Relaxed structures from a DFT study of an adatom of Fe on free-standing monolayer 2H-MoS2

They can include metastable forms and reference structures, such as a clean host or a free molecule. Learned potentials proposed many of the starting structures, and made any amorphous part.

A slab (FeMo36S72, net moment 4 μB), relaxed in HSE06:
109
Lattice="18.902 0 0 -9.451 16.3696 0 0 0 19" pbc="T T F"
S 3.147 1.814 7.293
S 6.3 1.813 7.27
S 9.453 1.813 7.27
S 12.606 1.814 7.292
S -1.575 4.51 7.345
S 1.57 4.546 7.293
S 4.723 4.545 7.268
S 7.876 4.544 7.259
S 11.03 4.545 7.268
S 14.183 4.546 7.292
S -3.145 7.261 7.292
S -0.005 7.261 7.292
S 3.146 7.277 7.27
S 6.299 7.276 7.259
S 9.453 7.276 7.259
S 12.607 7.277 7.27
S -4.723 10.005 7.278
S -1.575 10 7.282
S 1.574 10.005 7.278
S 4.722 10.007 7.27
S 7.876 10.007 7.268
S 11.03 10.007 7.27
S -6.31 12.743 7.293
S -3.153 12.734 7.282
S 0.004 12.734 7.283
S 3.16 12.743 7.293
S 6.299 12.737 7.293
S 9.453 12.737 7.293
S -7.908 15.478 7.345
S -4.74 15.462 7.293
S -1.575 15.457 7.278
S 1.59 15.462 7.293
S 4.758 15.478 7.345
S -0.021 1.806 7.378
S 15.773 1.806 7.378
S 7.876 15.484 7.378
Mo 6.303 0 8.826
Mo 9.45 0 8.826
Mo 1.602 2.743 8.846
Mo 4.735 2.73 8.823
Mo 7.876 2.728 8.812
Mo 11.017 2.73 8.823
Mo 14.15 2.744 8.845
Mo 3.157 5.464 8.823
Mo 6.303 5.458 8.807
Mo 9.449 5.458 8.807
Mo 12.595 5.463 8.822
Mo -4.726 8.186 8.826
Mo -1.575 8.185 8.836
Mo 1.576 8.186 8.826
Mo 4.726 8.184 8.812
Mo 7.876 8.182 8.807
Mo 11.026 8.184 8.812
Mo -6.3 10.911 8.826
Mo -3.15 10.913 8.828
Mo 0 10.913 8.828
Mo 3.15 10.911 8.826
Mo 6.298 10.904 8.823
Mo 9.454 10.904 8.823
Mo -4.725 13.641 8.836
Mo -1.575 13.641 8.828
Mo 1.575 13.641 8.836
Mo 7.876 13.611 8.846
Mo -0.002 0.001 8.943
Mo 3.154 0.005 8.858
Mo 12.599 0.005 8.857
Mo 15.754 0.001 8.944
Mo -1.575 2.725 8.943
Mo 0.007 5.456 8.857
Mo 15.746 5.456 8.857
Mo 4.729 13.636 8.858
Mo 11.023 13.636 8.858
S 3.185 1.833 10.394
S 6.311 1.823 10.368
S 9.442 1.823 10.368
S 12.568 1.833 10.394
S -1.575 4.589 10.431
S 1.605 4.569 10.394
S 4.739 4.554 10.363
S 7.876 4.551 10.356
S 11.013 4.554 10.363
S 14.147 4.569 10.394
S -3.157 7.288 10.386
S 0.007 7.288 10.386
S 3.159 7.281 10.368
S 6.304 7.273 10.356
S 9.448 7.273 10.356
S 12.593 7.281 10.368
S -4.726 10.003 10.374
S -1.575 10.007 10.378
S 1.576 10.003 10.374
S 4.725 9.993 10.368
S 7.876 9.988 10.363
S 11.028 9.993 10.368
S -6.292 12.719 10.386
S -3.146 12.729 10.378
S -0.003 12.729 10.378
S 3.143 12.719 10.386
S 6.297 12.695 10.395
S 9.456 12.695 10.395
S -7.839 15.439 10.432
S 4.689 15.439 10.432
S -4.711 15.459 10.386
S -1.575 15.461 10.374
S 1.561 15.459 10.386
S 0.08 1.865 10.507
S 15.673 1.864 10.509
S 7.876 15.368 10.509
Fe 17.331 0.91 11.741

A slab (FeMo36S72, charge -1, net moment 1 μB), relaxed in r2SCAN+rVV10:
109
Lattice="19.0338 0 0 -9.5169 16.4837 0 0 0 19" pbc="T T F"
S -3.169 7.328 7.449
S 3.171 7.328 7.45
S -4.754 10.074 7.449
S -1.582 10.075 7.448
S 1.588 10.075 7.448
S 4.759 10.075 7.45
S 0.003 12.82 7.448
S -1.585 15.565 7.449
S 1.588 15.567 7.45
S -0.008 1.829 7.488
S 3.165 1.827 7.471
S 6.335 1.829 7.457
S 9.515 1.83 7.451
S 12.693 1.832 7.457
S 15.859 1.833 7.468
S -1.584 4.58 7.459
S 1.582 4.578 7.46
S 4.752 4.572 7.457
S 7.927 4.576 7.452
S 11.103 4.577 7.452
S 14.278 4.577 7.456
S 0.001 7.326 7.452
S 6.343 7.324 7.451
S 9.516 7.325 7.452
S 12.69 7.326 7.451
S 7.934 10.075 7.457
S 11.103 10.075 7.456
S -6.342 12.821 7.458
S -3.171 12.821 7.451
S 3.178 12.823 7.453
S 6.349 12.825 7.458
S 9.517 12.816 7.468
S -7.938 15.561 7.489
S -4.761 15.564 7.459
S 4.765 15.568 7.459
S 7.952 15.579 7.509
Mo 0.032 0.019 9.027
Mo 15.845 0.02 9.024
Mo 4.755 2.745 9.019
Mo 7.928 2.744 9.007
Mo 11.101 2.746 9.008
Mo 1.59 2.756 9.023
Mo 14.273 2.752 9.02
Mo 17.425 2.756 9.028
Mo -3.173 5.503 9.009
Mo 0 5.502 9.015
Mo 3.171 5.502 9.009
Mo 6.341 5.493 9.007
Mo 9.515 5.493 9.006
Mo 12.689 5.495 9.007
Mo -4.755 8.243 9.005
Mo -1.584 8.246 9.005
Mo 1.587 8.246 9.006
Mo 4.757 8.243 9.006
Mo 7.93 8.239 9.007
Mo 11.104 8.24 9.007
Mo -6.337 10.983 9.008
Mo -3.167 10.988 9.005
Mo 0.003 10.99 9.005
Mo 3.172 10.989 9.006
Mo 6.341 10.987 9.009
Mo 9.52 10.983 9.019
Mo -4.752 13.732 9.014
Mo -1.582 13.734 9.005
Mo 1.587 13.735 9.006
Mo 4.76 13.737 9.014
Mo 7.941 13.711 9.024
Mo 11.099 13.711 9.027
Mo -6.334 16.481 9.022
Mo -3.166 16.478 9.008
Mo 0.001 16.481 9.005
Mo 3.169 16.48 9.009
S 3.172 1.831 10.585
S 6.346 1.827 10.566
S 9.515 1.829 10.561
S 12.682 1.83 10.566
S 15.849 1.836 10.589
S -1.594 4.597 10.571
S 1.59 4.594 10.57
S 4.756 4.581 10.566
S 7.929 4.577 10.561
S 11.101 4.578 10.562
S 14.274 4.587 10.567
S -3.17 7.334 10.562
S 0.001 7.335 10.564
S 3.172 7.333 10.563
S 6.342 7.325 10.561
S 9.517 7.324 10.561
S 12.692 7.327 10.561
S -4.75 10.07 10.562
S -1.582 10.075 10.562
S 1.587 10.076 10.562
S 4.755 10.072 10.563
S 7.927 10.067 10.566
S 11.11 10.066 10.566
S -6.332 12.803 10.571
S -3.164 12.816 10.564
S 0.003 12.819 10.562
S 3.171 12.819 10.563
S 6.339 12.809 10.571
S 9.515 12.806 10.589
S -4.743 15.563 10.569
S -1.581 15.563 10.563
S 1.584 15.565 10.563
S 4.747 15.568 10.571
S -0.015 1.926 10.706
S -7.858 15.507 10.704
S 7.877 15.535 10.675
Fe 0.035 0.022 11.552

A slab (FeMo36S72, charge -1, net moment 3 μB), relaxed in r2SCAN+rVV10:
109
Lattice="19.0338 0 0 -9.5169 16.4837 0 0 0 19" pbc="T T F"
S 6.339 1.833 7.441
S 9.517 1.831 7.432
S 12.695 1.833 7.441
S -1.585 4.569 7.45
S 1.585 4.569 7.45
S 4.757 4.572 7.441
S 7.931 4.578 7.433
S 11.103 4.578 7.433
S 14.276 4.572 7.441
S -3.173 7.324 7.432
S 0 7.318 7.435
S 3.173 7.323 7.432
S 6.345 7.325 7.432
S 9.517 7.325 7.433
S 12.689 7.325 7.432
S -4.761 10.073 7.432
S -1.586 10.073 7.429
S 1.586 10.073 7.429
S 4.76 10.073 7.432
S 7.935 10.076 7.441
S 11.099 10.077 7.441
S -6.352 12.826 7.45
S -3.179 12.824 7.435
S 0 12.82 7.429
S 3.179 12.824 7.435
S 6.352 12.826 7.45
S -4.767 15.571 7.45
S -1.587 15.569 7.432
S 1.587 15.569 7.432
S 4.767 15.571 7.45
S 0 1.813 7.507
S 3.172 1.83 7.463
S 15.862 1.831 7.463
S 9.517 12.821 7.463
S -7.946 15.576 7.507
S 7.946 15.576 7.507
Mo 3.19 0.016 9.021
Mo 6.35 -0.001 8.993
Mo 9.517 0 8.985
Mo 12.684 -0.001 8.993
Mo 15.844 0.016 9.021
Mo 4.763 2.749 9.006
Mo 7.933 2.747 8.988
Mo 11.101 2.747 8.988
Mo 14.271 2.749 9.006
Mo 1.609 2.753 9.021
Mo 17.425 2.753 9.021
Mo -3.175 5.499 8.993
Mo 0 5.495 8.999
Mo 3.175 5.499 8.993
Mo 6.346 5.496 8.988
Mo 9.517 5.494 8.986
Mo 12.688 5.495 8.988
Mo -4.759 8.241 8.985
Mo -1.586 8.242 8.984
Mo 1.586 8.242 8.984
Mo 4.759 8.241 8.985
Mo 7.93 8.239 8.988
Mo 11.104 8.239 8.988
Mo -6.342 10.984 8.993
Mo -3.172 10.989 8.984
Mo 0 10.988 8.981
Mo 3.172 10.989 8.984
Mo 6.342 10.984 8.993
Mo 9.516 10.984 9.006
Mo -4.757 13.735 8.999
Mo -1.586 13.735 8.984
Mo 1.586 13.735 8.984
Mo 4.757 13.735 8.999
Mo 7.936 13.712 9.022
Mo 11.097 13.713 9.021
Mo 0 -0.001 9.052
S 6.356 1.832 10.549
S 9.517 1.829 10.54
S 12.678 1.831 10.548
S 4.764 4.587 10.548
S 7.934 4.58 10.54
S 11.1 4.58 10.54
S 14.269 4.587 10.549
S -3.174 7.334 10.541
S 0 7.333 10.542
S 3.174 7.333 10.54
S 6.343 7.326 10.54
S 9.517 7.322 10.54
S 12.691 7.326 10.54
S -4.752 10.067 10.541
S -1.583 10.074 10.536
S 1.584 10.074 10.536
S 4.752 10.067 10.541
S 7.926 10.063 10.549
S 11.108 10.063 10.548
S -3.166 12.816 10.542
S 0 12.817 10.536
S 3.166 12.816 10.542
S -1.578 15.564 10.541
S 1.578 15.565 10.54
S 3.191 1.842 10.576
S 15.843 1.842 10.576
S -1.596 4.601 10.557
S 1.596 4.602 10.556
S -6.329 12.8 10.557
S 6.329 12.8 10.557
S 9.517 12.798 10.577
S -4.733 15.564 10.557
S 4.733 15.564 10.556
S 0 1.949 10.683
S -7.829 15.509 10.684
S 7.828 15.508 10.684
Fe -0.001 0 11.571

A slab (FeMo36S72, charge -1, net moment 1 μB), relaxed in r2SCAN+rVV10:
109
Lattice="19.0338 0 0 -9.5169 16.4837 0 0 0 19" pbc="T T F"
S 3.168 1.824 7.549
S 6.343 1.827 7.52
S 9.519 1.825 7.52
S 12.697 1.824 7.549
S 1.578 4.578 7.549
S 4.753 4.575 7.517
S 7.932 4.576 7.507
S 11.109 4.577 7.518
S 14.284 4.578 7.55
S -3.166 7.315 7.542
S -0.005 7.314 7.541
S 3.168 7.326 7.52
S 6.343 7.328 7.507
S 9.519 7.327 7.507
S 12.697 7.327 7.52
S -4.756 10.074 7.527
S -1.585 10.069 7.531
S 1.584 10.075 7.527
S 4.755 10.078 7.52
S 7.933 10.078 7.518
S 11.109 10.079 7.52
S -6.35 12.83 7.542
S -3.174 12.823 7.531
S 0.003 12.822 7.531
S 3.182 12.83 7.542
S 6.343 12.829 7.55
S -4.771 15.569 7.541
S -1.585 15.564 7.527
S 1.6 15.57 7.542
S -0.015 1.822 7.643
S 15.879 1.823 7.645
S -1.585 4.543 7.598
S 9.521 12.828 7.55
S -7.96 15.585 7.599
S 4.787 15.584 7.598
S 7.933 15.585 7.646
Mo 3.181 0.001 9.115
Mo 6.347 -0.001 9.081
Mo 12.681 0.003 9.116
Mo 4.769 2.749 9.08
Mo 7.931 2.748 9.067
Mo 11.094 2.749 9.08
Mo 1.617 2.764 9.117
Mo 14.244 2.767 9.118
Mo -3.178 5.502 9.116
Mo 0.006 5.501 9.115
Mo 3.18 5.502 9.08
Mo 6.348 5.496 9.062
Mo 9.515 5.496 9.062
Mo 12.683 5.503 9.081
Mo -4.756 8.244 9.082
Mo -1.585 8.244 9.091
Mo 1.588 8.243 9.082
Mo 4.76 8.241 9.067
Mo 7.932 8.238 9.062
Mo 11.104 8.241 9.067
Mo -6.341 10.988 9.082
Mo -3.17 10.989 9.083
Mo 0 10.989 9.082
Mo 3.17 10.987 9.082
Mo 6.343 10.979 9.081
Mo 9.522 10.978 9.081
Mo -4.755 13.735 9.091
Mo -1.586 13.735 9.082
Mo 1.585 13.735 9.091
Mo 4.758 13.726 9.116
Mo 7.932 13.697 9.118
Mo 11.107 13.726 9.116
Mo -0.002 16.482 9.081
Mo 0 0.004 9.195
Mo 15.862 0 9.195
Mo -1.582 2.744 9.195
S 6.357 1.836 10.629
S 9.505 1.835 10.629
S 4.773 4.587 10.626
S 7.932 4.582 10.616
S 11.089 4.589 10.626
S 0.005 7.343 10.65
S 3.183 7.334 10.629
S 6.349 7.324 10.616
S 9.514 7.324 10.616
S 12.682 7.335 10.629
S -4.757 10.073 10.636
S -1.584 10.078 10.639
S 1.586 10.074 10.635
S 4.756 10.061 10.629
S 7.933 10.055 10.626
S 11.108 10.062 10.629
S -3.167 12.819 10.639
S -0.005 12.817 10.639
S 3.161 12.806 10.65
S -4.74 15.563 10.65
S -1.585 15.567 10.635
S 1.569 15.564 10.649
S 3.217 1.841 10.658
S 12.647 1.842 10.659
S -1.585 4.615 10.689
S 1.617 4.611 10.658
S 14.245 4.612 10.659
S -3.176 7.345 10.65
S -6.329 12.806 10.65
S 6.333 12.778 10.659
S 9.53 12.776 10.659
S 4.726 15.548 10.689
S -7.898 15.55 10.689
S 0.132 1.907 10.82
S 15.73 1.908 10.819
S 7.932 15.414 10.818
Fe 17.447 0.915 11.493

A slab (FeMo36S72, charge -1, net moment 3 μB), relaxed in r2SCAN+rVV10:
109
Lattice="19.0338 0 0 -9.5169 16.4837 0 0 0 19" pbc="T T F"
S 6.342 1.826 7.521
S 9.519 1.825 7.521
S 4.754 4.575 7.519
S 7.932 4.576 7.508
S 11.107 4.576 7.519
S -3.168 7.314 7.542
S -0.005 7.313 7.542
S 3.168 7.326 7.521
S 6.342 7.327 7.508
S 9.519 7.326 7.508
S 12.697 7.327 7.521
S -4.757 10.073 7.527
S -1.585 10.07 7.531
S 1.583 10.075 7.527
S 4.755 10.077 7.521
S 7.932 10.078 7.519
S 11.107 10.078 7.521
S -6.352 12.831 7.542
S -3.176 12.823 7.531
S 0.003 12.821 7.531
S 3.181 12.83 7.542
S -4.771 15.568 7.542
S -1.585 15.565 7.527
S 1.598 15.57 7.542
S -0.015 1.821 7.643
S 3.167 1.825 7.55
S 12.697 1.824 7.551
S 15.878 1.822 7.646
S -1.585 4.545 7.598
S 1.577 4.576 7.55
S 14.284 4.576 7.551
S 6.342 12.83 7.551
S 9.52 12.828 7.55
S -7.961 15.585 7.598
S 4.786 15.583 7.598
S 7.932 15.586 7.644
Mo 3.181 0.002 9.115
Mo 6.346 -0.001 9.082
Mo 12.68 0.001 9.117
Mo 4.769 2.749 9.081
Mo 7.931 2.748 9.068
Mo 11.094 2.749 9.082
Mo 1.616 2.763 9.119
Mo 14.245 2.765 9.119
Mo 0.006 5.5 9.116
Mo 3.179 5.501 9.081
Mo 6.347 5.495 9.063
Mo 9.515 5.496 9.063
Mo 12.682 5.502 9.082
Mo 15.856 5.501 9.116
Mo -4.758 8.244 9.082
Mo -1.586 8.244 9.091
Mo 1.587 8.244 9.082
Mo 4.76 8.241 9.068
Mo 7.931 8.238 9.063
Mo 11.103 8.241 9.068
Mo -6.342 10.988 9.082
Mo -3.172 10.989 9.083
Mo -0.001 10.989 9.082
Mo 3.171 10.987 9.082
Mo 6.342 10.979 9.081
Mo 9.521 10.978 9.081
Mo -4.757 13.735 9.091
Mo -1.586 13.735 9.083
Mo 1.584 13.735 9.091
Mo 4.756 13.728 9.116
Mo 7.932 13.702 9.119
Mo 11.106 13.727 9.116
Mo -0.002 16.481 9.082
Mo -0.001 0.002 9.195
Mo -1.581 2.748 9.195
Mo 6.344 16.48 9.195
S 6.356 1.835 10.63
S 9.505 1.833 10.63
S 4.773 4.586 10.627
S 7.932 4.582 10.617
S 11.088 4.588 10.627
S 0.006 7.343 10.65
S 3.183 7.334 10.629
S 6.348 7.324 10.617
S 9.514 7.323 10.617
S 12.682 7.335 10.63
S -4.758 10.073 10.636
S -1.585 10.078 10.639
S 1.585 10.074 10.635
S 4.756 10.06 10.629
S 7.932 10.056 10.627
S 11.106 10.061 10.63
S -3.169 12.818 10.639
S -0.005 12.817 10.639
S 3.16 12.806 10.65
S -1.586 15.567 10.636
S 3.217 1.841 10.659
S 12.647 1.841 10.66
S -1.584 4.616 10.69
S 1.616 4.611 10.659
S 14.245 4.61 10.66
S -3.178 7.345 10.65
S -6.331 12.807 10.65
S 6.332 12.779 10.659
S 9.53 12.777 10.659
S -7.899 15.55 10.689
S 4.725 15.547 10.69
S -4.741 15.562 10.65
S 1.567 15.563 10.65
S 0.131 1.906 10.818
S 15.731 1.906 10.817
S 7.931 15.417 10.817
Fe 17.448 0.915 11.492

A slab (FeMo36S72, charge -1, net moment 5 μB), relaxed in r2SCAN+rVV10:
109
Lattice="19.0338 0 0 -9.5169 16.4837 0 0 0 19" pbc="T T F"
S 7.932 4.576 7.345
S 6.342 7.327 7.344
S 9.519 7.326 7.345
S 3.169 1.825 7.387
S 6.343 1.826 7.359
S 9.519 1.824 7.359
S 12.694 1.825 7.386
S -1.585 4.541 7.443
S 1.578 4.578 7.386
S 4.754 4.575 7.356
S 11.107 4.577 7.357
S 14.283 4.578 7.386
S -3.167 7.312 7.386
S -0.006 7.311 7.385
S 3.168 7.327 7.359
S 12.696 7.328 7.359
S -4.756 10.074 7.368
S -1.586 10.07 7.374
S 1.583 10.075 7.368
S 4.754 10.077 7.359
S 7.932 10.078 7.356
S 11.107 10.078 7.359
S -6.353 12.832 7.385
S -3.176 12.823 7.373
S 0.003 12.822 7.373
S 3.183 12.833 7.385
S 6.342 12.828 7.386
S 9.521 12.826 7.388
S -7.965 15.587 7.443
S -4.774 15.569 7.385
S -1.586 15.565 7.368
S 1.601 15.571 7.385
S 4.792 15.586 7.443
S -0.019 1.818 7.482
S 15.881 1.821 7.485
S 7.933 15.59 7.482
Mo 6.346 0 8.922
Mo 9.515 -0.001 8.922
Mo 4.77 2.749 8.919
Mo 7.931 2.748 8.905
Mo 11.093 2.748 8.919
Mo 1.618 2.765 8.949
Mo 14.24 2.768 8.948
Mo 3.18 5.502 8.918
Mo 6.348 5.495 8.899
Mo 9.514 5.496 8.899
Mo 12.682 5.503 8.919
Mo -4.759 8.244 8.923
Mo -1.586 8.244 8.935
Mo 1.588 8.244 8.922
Mo 4.76 8.241 8.905
Mo 7.931 8.238 8.899
Mo 11.102 8.241 8.906
Mo -6.344 10.987 8.923
Mo -3.172 10.99 8.925
Mo -0.001 10.989 8.924
Mo 3.171 10.987 8.922
Mo 6.342 10.979 8.918
Mo 9.521 10.978 8.919
Mo -4.757 13.735 8.934
Mo -1.586 13.735 8.925
Mo 1.585 13.735 8.934
Mo 7.931 13.699 8.949
Mo -0.001 0.001 9.05
Mo 3.177 0.004 8.959
Mo 12.684 0.007 8.959
Mo -1.582 2.745 9.05
Mo 0.008 5.496 8.958
Mo 15.853 5.496 8.959
Mo 4.762 13.728 8.958
Mo 11.103 13.729 8.959
Mo 6.347 16.482 9.049
S 3.214 1.845 10.5
S 6.356 1.837 10.469
S 9.505 1.835 10.469
S 12.65 1.846 10.501
S -1.585 4.623 10.539
S 1.619 4.607 10.501
S 4.774 4.586 10.463
S 7.932 4.583 10.454
S 11.087 4.588 10.463
S 14.242 4.606 10.501
S -3.18 7.343 10.491
S 0.007 7.341 10.491
S 3.184 7.333 10.469
S 6.348 7.324 10.454
S 9.512 7.322 10.454
S 12.68 7.334 10.47
S -4.759 10.072 10.477
S -1.585 10.079 10.482
S 1.586 10.073 10.476
S 4.757 10.06 10.468
S 7.932 10.055 10.463
S 11.104 10.061 10.47
S -6.333 12.806 10.491
S -3.168 12.819 10.482
S -0.005 12.817 10.482
S 3.163 12.806 10.49
S 6.336 12.778 10.501
S 9.526 12.777 10.5
S -7.893 15.546 10.54
S 4.721 15.544 10.539
S -4.741 15.565 10.491
S -1.586 15.569 10.476
S 1.569 15.566 10.49
S 0.1 1.888 10.631
S 15.763 1.89 10.63
S 7.933 15.455 10.631
Fe 17.448 0.916 11.656

A slab (FeMo36S72, charge -1, net moment 1 μB), relaxed in HSE06:
109
Lattice="18.902 0 0 -9.451 16.3696 0 0 0 19" pbc="T T F"
S 0.013 1.836 7.442
S 3.144 1.826 7.429
S 6.296 1.818 7.393
S 9.452 1.818 7.379
S 12.61 1.816 7.385
S 15.762 1.813 7.412
S -1.569 4.547 7.398
S 1.58 4.543 7.41
S 4.724 4.544 7.398
S 7.874 4.546 7.384
S 11.028 4.546 7.379
S 14.183 4.541 7.385
S -3.147 7.278 7.377
S 0.005 7.272 7.386
S 3.152 7.275 7.388
S 6.301 7.275 7.388
S 9.451 7.277 7.384
S 12.602 7.275 7.379
S -4.724 10.006 7.378
S -1.572 10.003 7.375
S 1.578 10.002 7.38
S 4.727 10.002 7.388
S 7.878 10.006 7.398
S 11.024 10.007 7.393
S -6.308 12.736 7.397
S -3.153 12.734 7.382
S 0.002 12.73 7.375
S 3.156 12.73 7.387
S 6.308 12.729 7.41
S 9.442 12.732 7.429
S 7.872 15.441 7.445
S -4.732 15.464 7.396
S -1.576 15.458 7.378
S 1.576 15.456 7.377
S 4.731 15.455 7.398
S -7.92 15.485 7.485
Mo 7.881 2.727 8.93
Mo 11.027 2.726 8.926
Mo 14.176 2.729 8.942
Mo -3.152 5.469 8.931
Mo 0.003 5.467 8.948
Mo 3.153 5.469 8.945
Mo 6.304 5.458 8.936
Mo 9.453 5.455 8.928
Mo 12.603 5.456 8.926
Mo -4.722 8.186 8.924
Mo -1.573 8.189 8.926
Mo 1.576 8.189 8.932
Mo 4.725 8.185 8.935
Mo 7.876 8.18 8.936
Mo 11.03 8.18 8.931
Mo -6.29 10.908 8.936
Mo -3.145 10.911 8.924
Mo 0.001 10.913 8.924
Mo 3.147 10.91 8.932
Mo 6.291 10.905 8.946
Mo -4.719 13.637 8.944
Mo -1.57 13.638 8.924
Mo 1.573 13.637 8.926
Mo 4.719 13.634 8.948
Mo -3.14 16.362 8.936
Mo 0.002 16.365 8.924
Mo 3.14 16.365 8.931
Mo 3.198 0.016 8.971
Mo 18.817 0.055 8.978
Mo -1.584 2.748 8.964
Mo 4.736 2.733 8.955
Mo 1.602 2.755 8.985
Mo 9.452 10.901 8.955
Mo 7.868 13.602 8.985
Mo 11.032 13.592 8.972
Mo 6.282 16.368 8.964
S 3.179 1.831 10.517
S 6.32 1.814 10.486
S 9.456 1.814 10.473
S 12.594 1.817 10.478
S 15.737 1.828 10.504
S 7.882 4.545 10.477
S 11.029 4.545 10.472
S -1.588 4.578 10.492
S 1.586 4.586 10.507
S 4.735 4.559 10.492
S 14.175 4.555 10.478
S -3.15 7.286 10.475
S -0.001 7.291 10.483
S 3.151 7.288 10.486
S 6.302 7.274 10.482
S 9.456 7.27 10.477
S 12.608 7.273 10.473
S -4.713 9.998 10.475
S -1.572 10.006 10.472
S 1.571 10.006 10.477
S 4.715 9.997 10.486
S 7.871 9.988 10.492
S 11.04 9.989 10.486
S -6.273 12.705 10.501
S -3.138 12.725 10.476
S 0 12.729 10.472
S 3.137 12.726 10.483
S 6.273 12.703 10.508
S 9.454 12.698 10.519
S -4.688 15.449 10.502
S -1.564 15.453 10.475
S 1.567 15.455 10.475
S 4.694 15.456 10.492
S -0.016 1.969 10.634
S -7.76 15.393 10.617
S 7.741 15.398 10.633
Fe 18.88 0.014 11.625

A slab (FeMo36S72, charge -2), relaxed in r2SCAN+rVV10:
109
Lattice="19.0338 0 0 -9.5169 16.4837 0 0 0 19" pbc="T T F"
S 0 1.835 7.48
S 3.171 1.83 7.487
S 6.339 1.828 7.487
S 9.517 1.828 7.486
S 12.696 1.828 7.487
S 15.863 1.831 7.486
S -1.581 4.584 7.48
S 1.581 4.584 7.48
S 4.753 4.574 7.487
S 7.929 4.577 7.487
S 11.106 4.577 7.487
S 14.282 4.575 7.487
S -3.169 7.329 7.483
S 0 7.33 7.482
S 3.169 7.329 7.482
S 6.342 7.327 7.486
S 9.517 7.328 7.487
S 12.692 7.327 7.486
S -4.753 10.074 7.483
S -1.583 10.074 7.483
S 1.584 10.074 7.482
S 4.754 10.074 7.482
S 7.931 10.08 7.486
S 11.103 10.08 7.487
S -6.336 12.822 7.48
S -3.168 12.818 7.483
S 0 12.817 7.483
S 3.169 12.818 7.482
S 6.337 12.822 7.479
S 9.517 12.822 7.486
S -7.926 15.565 7.48
S -4.755 15.56 7.48
S -1.584 15.563 7.483
S 1.585 15.563 7.483
S 4.757 15.561 7.479
S 7.928 15.566 7.48
Mo 0.001 0 8.98
Mo 3.18 -0.001 9.037
Mo 15.855 0 9.036
Mo 4.755 2.745 9.044
Mo 7.93 2.743 9.04
Mo 11.105 2.744 9.04
Mo 14.279 2.745 9.044
Mo -1.59 2.753 9.037
Mo 1.59 2.753 9.037
Mo -3.167 5.501 9.038
Mo 0 5.502 9.04
Mo 3.168 5.501 9.037
Mo 6.341 5.494 9.04
Mo 9.517 5.494 9.04
Mo 12.693 5.495 9.04
Mo -4.754 8.244 9.039
Mo -1.584 8.246 9.039
Mo 1.584 8.246 9.039
Mo 4.754 8.244 9.039
Mo 7.929 8.244 9.04
Mo 11.105 8.244 9.04
Mo -6.336 10.989 9.038
Mo -3.167 10.988 9.039
Mo 0 10.989 9.04
Mo 3.167 10.988 9.038
Mo 6.337 10.989 9.037
Mo 9.517 10.993 9.044
Mo -7.927 13.729 9.036
Mo -4.751 13.732 9.04
Mo -1.583 13.732 9.039
Mo 1.584 13.732 9.039
Mo 4.752 13.732 9.039
Mo 7.928 13.73 9.036
Mo -3.168 16.475 9.038
Mo 0.001 16.478 9.039
Mo 3.169 16.476 9.037
S 3.165 1.826 10.603
S 6.341 1.825 10.594
S 9.517 1.827 10.594
S 12.693 1.825 10.594
S 15.87 1.826 10.603
S -1.584 4.581 10.594
S 1.585 4.581 10.594
S 4.752 4.578 10.594
S 7.929 4.577 10.594
S 11.106 4.577 10.594
S 14.282 4.578 10.594
S -3.168 7.329 10.595
S 0.001 7.329 10.595
S 3.169 7.329 10.595
S 6.342 7.328 10.594
S 9.517 7.329 10.593
S 12.693 7.328 10.594
S -4.753 10.074 10.595
S -1.584 10.074 10.597
S 1.585 10.074 10.596
S 4.754 10.075 10.595
S 7.928 10.079 10.594
S 11.106 10.079 10.594
S -6.341 12.821 10.594
S -3.169 12.818 10.596
S 0.001 12.818 10.597
S 3.17 12.818 10.595
S 6.342 12.821 10.593
S 9.517 12.83 10.603
S -4.757 15.565 10.594
S -1.584 15.563 10.595
S 1.586 15.563 10.595
S 4.758 15.565 10.593
S 0 1.858 10.699
S -7.906 15.553 10.699
S 7.907 15.553 10.699
Fe -9.516 16.482 11.521
